Relaxed point defects in Ga2Ti2O7 (P21/c)

Each is one defect in a periodic cell, named by the atoms that it adds and removes. Nearby atoms may have rearranged, and its site needn't be the most stable one. Unless it was free, the lattice is the bulk crystal's, which may come from another functional.

One interstitial F atom (FGa16O56Ti16, charge -1), loosely relaxed in r2SCAN:
89
Lattice="-1.7323 0 10.7679 9.5487 0 5.4843 -0.8662 9.8133 5.384" pbc="T T T"
O 0.214 2.259 1.908
O 0.991 0.033 3.439
Ga 1.206 1.848 3.598
O -0.242 2.697 4.593
O 4.951 2.667 4.627
O 2.132 2.189 5.313
O 1.374 7.684 5.532
Ti 3.464 1.051 6.145
O 0.611 4.922 6.162
F 5.294 0.016 6.334
Ga 0.75 3.087 6.27
Ga 5.924 3.083 6.316
Ti 8.553 1.188 6.444
Ti -0.269 6.09 7.136
Ti 4.927 6.068 7.216
O 2.535 0.04 7.26
O -0.695 2.211 7.267
O 4.519 2.248 7.296
Ga 2.367 7.976 7.276
O 2.388 9.804 7.257
O 7.752 0.01 7.462
O 6.907 2.808 8.037
O 1.599 2.878 8.033
O -1.288 4.93 8.065
O 3.901 4.891 8.107
O 6.207 6.977 8.242
O 0.954 7.054 8.223
O 0.222 0.017 8.879
O 3.388 7.519 8.904
O 5.483 0.025 9.031
Ga 0.282 1.849 8.951
Ga 5.485 1.855 8.952
Ti 2.888 3.765 9.064
Ti 8.122 3.776 9.116
O 5.325 9.809 9.054
Ti -0.701 8.668 9.821
Ga 1.927 6.771 9.933
O -1.109 2.721 9.969
O 4.095 2.693 10.016
Ga 7.05 6.775 10.013
O 2.06 4.946 10.082
O 7.233 4.941 10.084
Ti 4.299 8.779 10.052
O 2.716 9.771 10.085
O 1.253 2.157 10.674
O 6.468 2.155 10.717
O 3.477 0.006 10.812
O -1.708 0.059 10.764
O -1.702 9.792 10.807
O 0.509 7.68 10.902
O 5.661 7.64 10.996
Ga -0.122 3.095 11.649
O -0.224 4.92 11.56
O 4.996 4.892 11.621
O 2.911 7.222 11.596
Ti 2.458 1.159 11.731
Ga 5.077 3.063 11.69
O 8.073 7.159 11.677
Ti 7.664 1.153 11.774
Ti -1.119 6.078 12.537
Ti 4.1 6.096 12.538
Ga 1.463 8.037 12.615
O 6.725 0.007 12.743
O 3.687 2.186 12.713
Ga 6.63 8.014 12.675
O 0.851 2.792 13.364
O 6.028 2.771 13.427
O -2.113 4.934 13.493
O 3.065 4.943 13.474
O 0.082 7.084 13.589
O 5.264 7.048 13.672
O 2.43 7.65 14.294
Ga 4.654 1.818 14.398
Ti 2.058 3.782 14.419
O 7.627 7.602 14.369
Ti 7.246 3.769 14.47
Ti -1.569 8.688 15.25
Ga 1.033 6.779 15.312
Ti 3.653 8.669 15.291
O 1.139 4.949 15.361
O 6.342 4.916 15.449
Ga 6.233 6.745 15.387
O 5.592 2.143 16.126
O 4.85 7.675 16.356
O 4.07 4.912 16.976
O 2.017 7.133 16.984
O 7.202 7.113 17.071
Ga 5.805 7.984 18.082
O 6.761 7.655 19.777

One interstitial F atom (FGa16O56Ti16, charge +1), loosely relaxed in r2SCAN:
89
Lattice="-1.7323 0 10.7679 9.5487 0 5.4843 -0.8662 9.8133 5.384" pbc="T T T"
O 0.345 2.071 1.824
O 3.05 0.697 2.848
O 6.082 0.013 3.544
Ga 1.36 1.857 3.466
O -0.135 2.682 4.446
O 4.969 2.711 4.624
O 3.032 4.938 4.76
O 2.131 2.024 5.248
O 1.263 7.54 5.568
O 4.414 0.01 5.677
O 0.636 4.81 6.108
Ga 0.722 2.981 6.188
Ga 5.931 3.038 6.305
Ti 8.455 1.142 6.493
Ti 3.283 1.16 6.46
Ti -0.282 5.988 7.035
Ti 5.002 6.068 7.104
O 1.794 9.63 7.082
O 2.287 0.008 7.349
O -0.648 2.15 7.257
Ga 2.259 7.789 7.29
O 4.523 2.258 7.376
O 1.721 2.712 7.945
O 6.958 2.668 8.011
O 3.905 5.014 8.043
O 0.887 6.844 8.227
O 6.115 7.01 8.291
Ga 0.342 1.778 8.933
Ga 5.52 1.815 9.016
Ti 8.168 3.724 9.028
Ti 2.951 3.774 8.954
O 3.105 7.726 9.006
F -0.121 9.76 9.006
O 5.202 0.011 9.155
O -1.048 2.739 9.886
O 4.108 2.749 9.976
O 2.058 4.872 10.002
O 7.302 4.881 10.028
Ga 1.765 6.689 9.991
Ga 7.035 6.694 9.998
Ti 4.391 8.679 9.969
Ti -1.049 8.537 10.137
O 1.242 2.119 10.723
O 6.416 2.146 10.743
O 8.458 9.788 10.841
O 8.453 0.069 10.932
O 5.628 7.624 10.975
O 0.401 7.704 10.953
O 3.354 0.051 11.191
O -0.279 5 11.354
Ga -0.158 3.175 11.573
O 5.03 4.914 11.567
O 2.768 7.124 11.635
O 8.047 7.15 11.639
Ga 5.004 3.096 11.669
Ti 2.279 1.242 11.962
Ti 7.479 1.211 11.96
Ti -1.142 6.07 12.447
Ti 4.13 6.124 12.477
Ga 1.431 7.992 12.694
Ga 6.649 7.978 12.676
O 3.584 2.358 12.753
O 6.678 9.793 12.856
O 0.779 3.173 13.322
O 6.06 2.67 13.367
O 8.156 4.883 13.393
O 3.185 5.08 13.572
O 0.094 6.912 13.583
O 5.269 7.052 13.632
Ga 4.624 1.824 14.38
Ti 7.247 3.739 14.425
Ti 2.142 3.875 14.407
O 7.574 7.575 14.402
O 2.305 7.754 14.426
O -0.74 9.764 14.407
Ga 0.962 6.722 15.347
Ti -1.703 8.619 15.333
O 6.365 4.891 15.424
Ga 6.085 6.69 15.357
Ti 3.439 8.7 15.539
O 5.583 2.1 16.104
O 4.743 7.581 16.416
O 4.212 4.862 17.011
O 1.999 7.199 17.014
O 7.235 7.259 16.975
Ga 5.768 7.965 18.1
O 5.755 9.78 18.249
O 7.355 4.856 18.728
O 6.76 7.549 19.733

One interstitial F atom (FGa16O56Ti16, charge +3), loosely relaxed in r2SCAN:
89
Lattice="-1.7323 0 10.7679 9.5487 0 5.4843 -0.8662 9.8133 5.384" pbc="T T T"
O 0.252 2.143 1.929
O -0.316 5.006 2.898
Ga 1.094 1.76 3.629
O -0.098 0.324 4.64
O -0.194 2.865 4.618
O 4.942 2.707 4.683
O 2.477 4.775 4.782
O 2.206 2.17 5.214
O 1.325 7.607 5.531
Ga 0.912 3.216 6.22
Ti 3.283 1.084 6.387
Ga 5.87 3.086 6.371
Ti 8.392 1.216 6.559
O 0.243 4.854 6.693
Ti 5.254 6.197 6.837
O -0.369 2.02 7.107
Ga 2.242 7.79 7.211
O 4.623 1.977 7.364
O 7.365 0.105 7.515
O 4.636 4.563 7.47
Ti -0.707 6.052 7.514
O 1.857 9.67 7.484
O 1.957 2.691 7.884
O 6.999 2.758 7.969
O 6.149 7.061 8.19
O 0.7 7.157 8.272
Ti 3.372 3.719 8.649
O 0.9 9.796 8.56
Ga 0.463 1.812 8.843
O 3.19 7.624 8.891
Ga 5.685 1.72 9.014
O 0.16 0.009 9.058
Ti 8.08 3.848 9.139
O 5.09 0.024 9.392
O 2.452 4.969 9.458
Ti -0.334 8.478 9.468
O -0.992 2.703 9.773
Ti 4.456 8.714 9.773
O 4.38 2.852 9.911
O 7.06 4.973 10.024
Ga 2.013 6.63 10.038
Ga 7.042 6.799 9.998
O 1.283 2.093 10.687
O 6.703 2.192 10.679
O 0.517 7.593 10.838
O 3.399 9.771 10.76
O 5.686 7.828 10.861
O 8.533 9.804 11.096
Ti 8.17 1.157 11.338
Ga -0.194 3.028 11.542
Ga 5.236 3.082 11.672
O 0.136 4.813 11.679
O 2.795 6.954 11.752
O 7.912 7.076 11.767
O 4.89 4.884 11.876
Ti 2.206 1.321 12.055
Ti -1.133 5.863 12.387
O 3.707 2.237 12.591
Ga 6.497 8.1 12.616
O 1.446 9.731 12.649
Ga 1.384 7.905 12.673
Ti 3.957 5.965 12.86
O 0.963 2.511 13.346
O 6.031 2.809 13.507
O -0.031 6.943 13.5
O 5.249 7.148 13.651
O 2.776 4.914 13.771
O 7.623 5.138 14.082
O 4.475 0.072 14.17
Ga 4.586 1.894 14.347
O 2.256 7.624 14.433
O 7.665 7.714 14.354
Ti 1.821 3.654 14.606
Ti 6.991 3.655 14.9
Ga 0.813 6.598 15.243
O 5.316 5.046 15.308
Ga 6.168 6.803 15.302
Ti -1.661 8.726 15.385
Ti 3.243 8.678 15.624
O 5.637 2.222 16.067
O 4.613 7.553 16.426
O 4.608 4.891 16.56
F 7.233 4.28 16.719
O 2.082 9.656 16.683
O 7.095 6.939 16.968
O 1.977 6.976 17.012
O 6.447 9.666 17.519
Ga 5.918 7.997 18.054
O 6.659 7.781 19.815

One interstitial F atom (FGa16O56Ti16, atomic moments summing to 0.8 μB), loosely relaxed in r2SCAN:
89
Lattice="-1.7323 0 10.7679 9.5487 0 5.4843 -0.8662 9.8133 5.384" pbc="T T T"
O 0.13 2.316 1.914
Ga 1.178 1.794 3.549
O 0.284 5.04 3.592
O -0.257 2.659 4.535
O 4.971 2.668 4.587
O 2.107 2.099 5.263
O 9.524 0.021 5.489
O 1.321 7.669 5.518
Ga 0.72 3.04 6.225
Ga 5.949 3.065 6.271
O 0.705 4.864 6.281
Ti 3.328 1.142 6.353
Ti 8.494 1.165 6.436
Ti -0.262 6.046 7.135
Ti 4.891 6.044 7.177
Ga 2.299 7.968 7.241
O -0.684 2.205 7.262
O 4.549 2.2 7.294
O 2.403 9.792 7.321
O 1.697 2.729 7.959
O 6.94 2.686 7.975
O 3.891 4.91 8.149
O 0.919 7.037 8.216
O 6.133 7.014 8.251
O 0.117 9.798 8.797
O 0.16 0.004 8.9
Ga 0.297 1.832 8.937
Ti 8.262 3.749 8.884
O 3.287 7.581 8.907
Ga 5.531 1.809 8.964
Ti 2.865 3.742 9.045
Ti -0.734 8.651 9.834
O 7.352 4.863 9.895
Ga 1.885 6.722 9.934
Ti 4.482 8.632 9.884
O 4.099 2.693 9.971
O -1.082 2.756 9.955
O 1.922 4.886 10.024
Ga 7.079 6.69 9.961
O 1.246 2.133 10.66
O 6.419 2.056 10.71
O 3.459 9.789 10.801
O 8.682 0.012 10.862
O 5.697 7.625 10.936
O 0.541 7.725 10.868
Ga 5.065 3.044 11.648
Ga -0.137 3.079 11.63
O 5.034 4.88 11.563
O 2.87 7.091 11.603
O 8.06 7.081 11.618
Ti 2.442 1.132 11.732
Ti 7.645 1.134 11.801
O -0.353 4.901 11.805
Ti 4.098 6.03 12.534
Ga 1.449 7.98 12.606
O 3.668 2.183 12.674
Ti -1.291 6.076 12.703
Ga 6.66 7.944 12.659
O 1.563 9.807 12.718
O 6.725 9.775 12.722
O 0.834 2.714 13.328
O 6.039 2.72 13.37
O 3.07 4.865 13.435
O 8.224 4.911 13.513
O 5.266 7.023 13.629
O 0.034 7.119 13.567
Ga 4.644 1.794 14.344
O 2.405 7.579 14.291
O 7.623 7.591 14.34
O 4.503 9.792 14.28
Ti 2.048 3.731 14.382
Ti 7.222 3.742 14.436
Ti -1.619 8.654 15.227
O 1.131 4.899 15.326
Ga 0.97 6.729 15.288
Ti 3.606 8.638 15.252
O 6.282 4.9 15.358
Ga 6.227 6.728 15.374
O 5.6 2.113 16.064
O 2.586 9.792 16.183
O 4.823 7.656 16.328
O 3.987 4.879 16.931
O 1.948 7.093 16.979
O 7.228 7.165 17.03
Ga 5.772 7.957 18.036
F 6.521 4.906 18.072
O 5.912 9.774 18.177
O 6.815 7.487 19.691
O 3.653 9.781 19.676

One interstitial F atom (FGa16O56Ti16, charge +2, atomic moments summing to 0.9 μB), loosely relaxed in r2SCAN:
89
Lattice="-1.7323 0 10.7679 9.5487 0 5.4843 -0.8662 9.8133 5.384" pbc="T T T"
O 0.219 2.133 1.908
O 3.7 0.522 2.655
F 0.985 0.007 3.626
Ga 1.117 1.949 3.598
O 4.936 2.69 4.641
O -0.281 2.801 4.555
O 2.848 4.839 4.612
O 2.013 2.051 5.295
O 4.33 0.023 5.548
O 1.299 7.612 5.56
O 0.612 4.914 6.205
Ga 5.895 3.029 6.322
Ga 0.683 3.087 6.258
Ti 8.483 1.136 6.441
Ti 3.248 1.164 6.426
Ti -0.369 6.04 7.134
Ti 4.947 6 7.231
O -0.699 2.205 7.278
Ga 2.228 7.715 7.271
O 2.344 0.005 7.382
O 4.458 2.24 7.387
O 6.855 2.709 8.024
O 1.675 2.759 7.964
O 4.001 4.883 8.274
O 0.819 6.964 8.278
O 6.101 7.071 8.265
Ga 0.289 1.796 8.926
Ga 5.446 1.807 9.02
Ti 8.028 3.788 9.044
O 3.13 7.674 8.964
Ti 2.872 3.727 9.067
Ti 4.392 8.705 9.906
O -1.087 2.689 9.967
O 1.943 4.887 10.002
O 7.149 4.936 10.028
Ga 1.78 6.715 10.007
Ga 7.016 6.763 9.977
O 3.916 2.531 10.131
Ti -0.976 8.544 10.08
O 1.247 2.114 10.666
O 6.388 2.203 10.7
O 8.567 0.132 10.813
O 8.604 9.79 10.879
O 0.412 7.707 10.973
O 5.618 7.71 10.95
O 4.908 4.957 11.511
Ti 2.626 1.33 11.632
Ga -0.151 3.07 11.633
O -0.235 4.905 11.583
O 7.995 7.133 11.649
Ga 5.073 3.165 11.695
O 2.751 7.135 11.655
Ti 7.549 1.236 11.843
Ti -1.178 6.068 12.5
Ti 4.048 6.11 12.53
O 6.698 0.003 12.747
O 3.645 2.417 12.746
Ga 1.395 7.994 12.727
Ga 6.599 7.998 12.659
O 6.719 9.81 12.818
O 6.053 2.736 13.389
O 0.793 2.796 13.364
O 8.145 4.882 13.504
O 3.106 5.008 13.563
O 0.018 6.981 13.631
O 5.251 7.045 13.65
O 4.397 0.038 14.261
O -0.725 9.781 14.3
Ga 4.633 1.853 14.388
Ti 2.083 3.768 14.38
O 7.6 7.589 14.361
O 2.327 7.657 14.415
O 4.432 9.796 14.375
Ti 7.226 3.725 14.511
Ga 0.953 6.663 15.346
Ti -1.644 8.629 15.256
Ga 6.158 6.686 15.351
Ti 3.598 8.623 15.366
O 6.364 4.89 15.517
O 5.57 2.113 16.099
O 4.828 7.594 16.375
O 2.734 9.751 16.499
O 4.109 4.856 17.023
O 1.924 6.989 17.049
O 7.306 7.298 16.952
O 0.429 9.689 17.813
Ga 5.776 7.99 18.065
O 7.231 4.931 18.773
O 6.735 7.591 19.717

Co in place of one Ti atom (CoGa16O56Ti15, charge -1, atomic moments summing to 3.9 μB), relaxed in r2SCAN:
88
Lattice="-1.7323 0 10.7679 9.5487 0 5.4843 -0.8662 9.8133 5.384" pbc="T T T"
O -0.004 0.017 0.05
O 0.224 2.199 1.869
Ga 1.188 1.793 3.544
O -0.168 2.771 4.494
O 5.007 2.702 4.597
O 2.099 2.056 5.291
O 4.323 0.03 5.553
O 1.288 7.629 5.583
O 0.724 4.898 6.125
Ga 0.716 3.068 6.198
Ga 5.947 3.051 6.286
Ti 8.503 1.145 6.453
Ti 3.254 1.156 6.458
Ti -0.196 6.09 7.047
Ti 5.032 6.093 7.063
O -0.688 2.293 7.284
O 4.51 2.258 7.338
Ga 2.323 7.952 7.286
O 2.339 9.78 7.386
O 1.74 2.726 7.923
O 6.92 2.711 7.98
O -1.219 4.965 7.996
O 4.001 4.97 8.015
O 0.951 6.982 8.221
O 6.14 7.003 8.269
O 0.11 0.03 8.869
Ga 0.34 1.848 8.929
Ti 3 3.773 8.91
O 0.065 9.79 8.936
Ga 5.546 1.812 8.981
Ti 8.171 3.812 8.969
O 3.238 7.643 8.997
O 5.311 9.808 8.968
O -1.051 2.771 9.926
O 2.086 4.892 9.91
O 4.14 2.747 9.958
O 7.255 4.9 10.037
Ga 1.837 6.714 9.977
Ga 7.038 6.711 10.025
Ti -0.824 8.681 9.978
Ti 4.424 8.673 9.979
O 1.232 2.075 10.681
O 6.424 2.081 10.73
O 3.408 0.037 10.896
O 0.477 7.687 10.923
O 8.63 0.104 10.982
O 5.636 7.632 11.008
Ga -0.126 3.084 11.637
O -0.012 4.892 11.634
O 5.032 4.902 11.594
Ga 5.056 3.075 11.656
O 2.814 7.102 11.652
O 8.029 7.128 11.69
Ti 2.378 1.163 11.844
Ti 7.568 1.194 11.918
Co -1.072 6.069 12.395
Ti 4.114 6.079 12.54
O 3.677 2.234 12.709
Ga 1.388 7.948 12.686
Ga 6.654 7.965 12.731
O 1.499 9.783 12.782
O 6.692 9.794 12.768
O 0.9 2.662 13.343
O 6.092 2.719 13.365
O 3.121 4.916 13.472
O 0.001 7.072 13.647
O 5.273 7.013 13.686
Ga 4.688 1.814 14.36
Ti 2.097 3.736 14.362
Ti 7.327 3.778 14.38
O 2.381 7.61 14.364
O 7.578 7.658 14.425
O 4.447 9.801 14.364
Ti -1.606 8.662 15.246
Ga 0.933 6.695 15.319
O 1.193 4.872 15.352
O 6.425 4.908 15.374
Ga 6.203 6.73 15.44
Ti 3.538 8.66 15.358
O 5.603 2.088 16.087
O 4.746 7.61 16.401
O 4.194 4.879 16.913
O 1.96 7.129 16.985
O 7.2 7.211 17.055
Ga 5.821 7.963 18.115
O 5.794 9.798 18.208
O 7.28 4.927 18.712
O 6.685 7.659 19.829

Co in place of one Ti atom (CoGa16O56Ti15, charge +1, atomic moments summing to 3.8 μB), loosely relaxed in r2SCAN:
88
Lattice="-1.7323 0 10.7679 9.5487 0 5.4843 -0.8662 9.8133 5.384" pbc="T T T"
O 0.06 0.14 0.188
O 0.103 2.407 1.957
O 0.944 0.049 3.377
Ga 1.185 1.848 3.571
O -0.241 2.74 4.559
O 4.988 2.736 4.589
O 2.065 2.091 5.305
O -0.82 0.036 5.442
O 4.248 0 5.4
O 1.348 7.65 5.482
O 0.67 4.901 6.154
Ga 0.71 3.075 6.257
Ga 5.902 3.057 6.289
O 5.822 4.884 6.317
Ti 3.279 1.142 6.39
Ti 8.449 1.2 6.543
Ti -0.245 6.063 7.106
Ga 2.336 7.961 7.212
O 4.54 2.178 7.318
O -0.707 2.252 7.288
Ti 4.884 6.031 7.267
O 2.399 9.786 7.307
O 6.923 2.675 8.004
O 1.677 2.753 7.976
O 3.845 4.871 8.18
O 0.951 7.034 8.18
O 6.11 7.021 8.301
O 0.087 0.008 8.906
Ga 0.287 1.827 8.943
Ti 8.189 3.701 8.938
O 3.325 7.572 8.889
Ga 5.487 1.789 8.998
O 5.4 9.785 9.007
Ti 2.833 3.717 9.106
Ti -0.708 8.713 9.84
O 7.353 4.909 9.898
Ga 1.899 6.747 9.902
Ti 4.454 8.636 9.943
O 4.064 2.648 10.021
O -1.055 2.793 9.971
Ga 7.044 6.722 10.033
O 1.903 4.909 10.055
O 1.263 2.127 10.656
O 6.435 2.102 10.711
O 0.575 7.765 10.837
O 5.638 7.603 11.033
O 5.074 4.88 11.506
O 2.902 7.138 11.574
Ti 2.457 1.13 11.744
Ga -0.132 3.047 11.651
Ga 5.066 3.051 11.684
O -0.07 4.949 11.681
O 8.047 7.135 11.693
Ti 7.646 1.165 11.81
Co -1.1 6.059 12.462
Ti 4.168 6.064 12.463
Ga 1.483 7.981 12.587
O 3.663 2.192 12.715
Ga 6.651 7.962 12.743
O 6.712 0.017 12.756
O 1.525 9.806 12.763
O 6.685 9.785 12.802
O 0.847 2.706 13.321
O 6.016 2.789 13.429
O 3.124 4.913 13.371
O 8.25 4.951 13.529
O 0.042 7.011 13.47
O 5.285 6.971 13.682
Ti 2.108 3.754 14.299
O 2.355 7.605 14.31
O 4.479 9.769 14.326
Ga 4.658 1.803 14.384
O 7.606 7.624 14.441
Ti 7.259 3.779 14.461
O 1.146 4.883 15.244
Ga 0.985 6.702 15.301
Ti 3.61 8.603 15.305
Ti -1.665 8.725 15.339
Ga 6.233 6.722 15.427
O 6.423 4.908 15.53
O 5.575 2.101 16.125
O 2.625 9.759 16.256
O 4.895 7.67 16.384
O 1.982 7.052 16.982
O 7.277 7.165 17.17
Ga 5.769 8 18.146
O 7.394 5.022 18.756
O 6.655 7.729 19.856

Co in place of one Ti atom (CoGa16O56Ti15, charge +3, atomic moments summing to 3.7 μB), loosely relaxed in r2SCAN:
88
Lattice="-1.7323 0 10.7679 9.5487 0 5.4843 -0.8662 9.8133 5.384" pbc="T T T"
O 0.289 2.078 1.761
O 1.258 0.001 3.401
Ga 1.155 1.823 3.512
O -0.265 2.617 4.561
O 4.959 2.723 4.622
O 2.685 4.982 4.588
O 2.197 2.28 5.187
O 4.5 0.045 5.332
O 1.301 7.787 5.607
Ti 3.408 1.214 6.212
Ga 0.813 3.172 6.187
Ga 5.966 3.15 6.249
O 0.451 4.971 6.167
Ti 8.543 1.105 6.329
O 5.714 4.965 6.346
O 3.572 6.988 6.435
O -0.533 2.148 7.149
O 2.467 0.096 7.184
O 4.545 2.248 7.244
Ti -0.435 6.062 7.224
Ga 2.181 8.053 7.344
Ti 4.8 6.009 7.421
O 1.725 2.921 7.938
O 6.899 2.728 7.954
O 8.95 4.76 8.263
O 0.757 7.125 8.299
O 5.896 7.343 8.336
O 3.957 4.816 8.468
O 5.362 0.025 8.79
Ga 0.375 1.867 8.823
O 0.328 0.047 8.9
Ga 5.443 1.84 8.891
O 3.15 7.644 9.012
Ti 7.833 3.595 9.29
Ti 2.789 3.695 9.26
Ti -0.586 8.598 9.636
Ti 4.519 8.643 9.79
O -0.941 2.75 9.938
O 6.95 5.006 9.868
Ga 1.812 6.75 10.044
Ga 7.019 6.821 9.972
O 4.082 2.465 10.081
O 1.81 4.923 10.092
O 1.495 2.134 10.551
O 6.616 2.327 10.592
O -1.668 9.658 10.592
O 0.449 7.757 10.936
O 5.624 7.731 10.986
Ti 2.815 1.074 11.529
Ti 7.878 1.166 11.562
Ga 0.047 2.825 11.587
O 4.829 4.906 11.559
Ga 5.163 3.108 11.673
O -0.924 5.543 11.73
O 7.922 7.067 11.689
O 2.714 7.098 11.755
O 0.114 4.816 11.995
O 1.792 0.011 12.466
O 6.876 0.193 12.623
Ti 3.946 6.019 12.604
O 3.707 2.197 12.655
Ga 6.565 7.999 12.703
Ga 1.314 8.098 12.682
O 6.844 9.801 12.786
O 0.835 2.759 13.339
O 5.99 2.889 13.428
Co -1.527 6.227 13.402
O 8.112 4.831 13.584
O 3.02 4.898 13.627
O 5.082 7.137 13.729
O -0.102 7.238 13.726
O 4.612 0.029 14.112
Ga 4.619 1.89 14.355
O 7.574 7.487 14.358
O 2.254 7.784 14.442
Ti 1.91 3.766 14.505
Ti 7.184 3.722 14.618
Ti 3.85 8.519 15.102
Ti -1.516 8.684 15.144
Ga 6.162 6.673 15.301
Ga 0.984 6.801 15.486
O 6.337 4.922 15.642
O 5.64 2.189 16.043
O 5.078 7.728 16.364
O 3.324 9.541 16.619
Ga 4.588 8.868 17.978
O 6.891 7.351 19.765
O 6.789 9.741 21.391

Co in place of one Ti atom (CoGa16O56Ti15, charge -3, atomic moments summing to 3.8 μB), loosely relaxed in r2SCAN:
88
Lattice="-1.7323 0 10.7679 9.5487 0 5.4843 -0.8662 9.8133 5.384" pbc="T T T"
O 0.271 2 1.848
Ga 1.267 1.727 3.517
O -0.08 2.767 4.452
O 5.054 2.696 4.558
O 2.147 2.049 5.305
O 4.348 0.016 5.585
O 1.149 7.587 5.778
Ga 0.744 3.048 6.202
Ga 6.006 3.062 6.219
O 0.715 4.881 6.2
Ti 8.549 1.056 6.355
Ti 3.314 1.156 6.475
Ti 5.041 6.155 6.997
Ti -0.192 6.114 7.086
O -0.651 2.319 7.323
O 4.581 2.283 7.319
O 2.268 9.807 7.392
O 2.445 0.013 7.492
Ga 2.234 7.953 7.482
O 7.02 2.672 7.909
O 1.768 2.75 7.943
O 4.044 4.992 7.914
O -1.259 4.976 7.997
O 6.102 7.018 8.283
O 0.881 6.865 8.459
Ti 8.396 3.732 8.747
Ti 3.133 3.744 8.838
O 0.147 0.12 8.912
Ga 5.667 1.806 8.958
Ga 0.357 1.94 9.023
O 3.262 7.678 9.01
O 0.116 9.729 9.029
O 5.332 9.778 8.969
O 7.507 4.935 9.69
O 4.257 2.728 9.904
O -1.075 2.874 9.993
O 2.396 4.818 9.971
Ga 7.034 6.669 10.012
Ti 4.407 8.631 9.961
Ti -0.919 8.694 10.031
Ga 1.357 6.301 10.359
O 6.51 2.11 10.712
O 1.201 2.196 10.736
O 3.294 0.105 10.824
O 8.651 9.701 10.801
O 8.604 0.198 10.989
O 5.55 7.5 11.001
O 0.234 7.767 11.156
O 0.162 5.152 11.326
Ga 5.079 3.052 11.628
O 5.233 4.849 11.641
Ga -0.249 3.364 11.727
O 2.576 7.042 11.693
O 7.938 7.028 11.697
Ti 2.301 1.21 11.849
Ti 7.552 1.248 11.986
Ti 4.114 6.068 12.387
Co -1.062 6.253 12.398
O 3.719 2.177 12.664
Ga 6.592 7.923 12.731
O 6.668 9.749 12.668
Ga 1.333 8.004 12.803
O -1.789 4.534 12.88
O 6.153 2.636 13.333
O 0.845 2.794 13.332
O 3.099 4.884 13.376
O 5.186 7.048 13.676
O -0.12 7.278 13.879
Ga 4.703 1.773 14.327
Ti 2.115 3.812 14.384
Ti 7.286 3.791 14.375
O 2.333 7.619 14.434
O 7.523 7.672 14.42
O 4.506 9.811 14.404
Ti -1.51 8.589 15.146
O 6.322 4.914 15.303
O 1.184 4.944 15.388
Ga 6.08 6.74 15.4
Ti 3.477 8.719 15.359
Ga 0.878 6.738 15.461
O 5.668 2.103 16.025
O 4.575 7.595 16.423
O 4.229 4.895 16.897
O 7.045 7.245 16.985
O 1.869 7.186 17.065
Ga 5.763 7.975 18.122
O 5.754 9.798 18.189
O 6.695 7.615 19.783

Co in place of one Ti atom (CoGa16O56Ti15, charge -2, atomic moments summing to 2.9 μB), loosely relaxed in r2SCAN:
88
Lattice="-1.7323 0 10.7679 9.5487 0 5.4843 -0.8662 9.8133 5.384" pbc="T T T"
O 0.268 1.982 1.848
Ga 1.235 1.715 3.53
O -0.104 2.762 4.464
O 5.004 2.707 4.58
O 2.134 2.036 5.298
O 4.364 0.001 5.574
O 1.158 7.594 5.772
Ga 0.74 3.04 6.213
Ga 5.995 3.069 6.243
O 0.734 4.877 6.193
Ti 8.534 1.069 6.336
Ti 3.32 1.142 6.453
Ti 5.053 6.16 7.001
Ti -0.179 6.111 7.071
O -0.675 2.328 7.337
O 4.568 2.279 7.32
O 2.258 9.812 7.388
O 2.455 0.001 7.474
Ga 2.24 7.956 7.48
O 1.754 2.734 7.938
O 7.009 2.669 7.916
O 4.055 4.999 7.913
O -1.268 4.988 7.972
O 6.119 7.049 8.272
O 0.876 6.866 8.45
Ti 3.126 3.738 8.81
Ti 8.37 3.735 8.766
O 0.165 0.112 8.926
Ga 5.647 1.804 8.962
Ga 0.344 1.941 9.036
O 3.279 7.678 8.999
O 0.105 9.714 9.026
O 7.482 4.939 9.707
O 4.228 2.718 9.901
O 2.349 4.797 9.927
Ti 4.433 8.645 9.922
O -1.106 2.879 9.999
Ga 7.048 6.688 9.992
Ti -0.922 8.684 10.035
Ga 1.331 6.272 10.347
O 6.489 2.138 10.711
O 3.3 0.116 10.827
O 1.165 2.193 10.757
O 8.617 0.203 10.981
O 5.579 7.53 10.983
O 0.269 7.759 11.144
O 0.155 5.151 11.35
Ga 5.044 3.065 11.615
O 5.083 4.89 11.576
Ga -0.301 3.372 11.736
O 2.603 6.989 11.689
O 7.964 7.04 11.676
Ti 2.287 1.211 11.843
Ti 7.558 1.264 11.96
Ti 4.077 6.076 12.448
Co -1.075 6.249 12.421
O 6.662 9.755 12.637
O 3.665 2.236 12.677
Ga 6.607 7.927 12.693
O 6.635 0.014 12.803
Ga 1.34 7.998 12.795
O -1.811 4.52 12.883
O 6.106 2.697 13.317
O 0.824 2.816 13.362
O 3.144 4.916 13.46
O 5.182 7.025 13.639
O -0.095 7.261 13.878
O 4.45 0.001 14.302
Ga 4.681 1.803 14.32
Ti 2.095 3.788 14.386
Ti 7.282 3.805 14.362
O 2.364 7.61 14.411
O 7.491 7.695 14.406
O 4.516 9.803 14.409
Ti -1.508 8.596 15.158
O 6.332 4.937 15.296
O 1.214 4.928 15.392
Ga 6.093 6.756 15.41
Ti 3.476 8.728 15.362
Ga 0.898 6.742 15.457
O 5.635 2.116 16.018
O 4.596 7.602 16.405
O 4.245 4.901 16.905
O 1.882 7.189 17.049
O 7.074 7.273 16.98
Ga 5.783 8.004 18.114
O 6.728 7.615 19.763
O 6.894 9.719 21.535
